Relaxed point defects in SbTa3 (Pm-3n)

Each is one defect in a periodic cell, named by the atoms that it adds and removes. Nearby atoms may have rearranged, and its site needn't be the most stable one. Unless it was free, the lattice is the bulk crystal's, which may come from another functional.

One interstitial H atom (HSb8Ta24), relaxed in r2SCAN with the lattice free:
33
Lattice="-5.2739 -5.2818 -5.2739 -5.2739 -5.2818 5.2739 -5.2739 5.2818 5.2739" pbc="T T T"
Ta -6.611 -5.349 -2.665
H -5.272 -3.974 -2.665
Ta -5.272 -2.599 -1.326
Ta -7.913 -6.615 -0.032
Ta -7.899 -3.974 -0.037
Ta -7.904 -1.333 -0.023
Ta -2.639 -1.333 -0.023
Ta -10.546 -7.881 1.27
Ta -10.546 -2.654 1.292
Ta -5.272 -2.648 1.295
Ta -11.863 -5.294 2.609
Ta -9.228 -5.294 2.609
Ta -6.589 -5.297 2.609
Sb -7.903 -2.673 2.609
Ta -9.207 -0.067 2.609
Ta -6.586 -0.019 2.609
Ta -3.957 -0.019 2.609
Ta -10.546 -2.654 3.927
Ta -5.272 -2.648 3.924
Ta -5.272 2.631 3.927
Ta -7.904 -1.333 5.242
Sb -5.272 0.007 5.24
Ta -7.918 1.308 5.237
Sb -10.546 -5.275 5.252
Ta -13.192 -3.974 5.255
Ta -7.899 -3.974 5.255
Sb -10.546 -0.019 5.264
Ta -10.546 -2.651 6.565
Sb -13.165 -2.647 7.883
Sb -7.926 -2.647 7.883
Ta -9.228 -0.015 7.883
Sb -7.914 2.609 7.883
Sb -10.546 -0.019 10.502
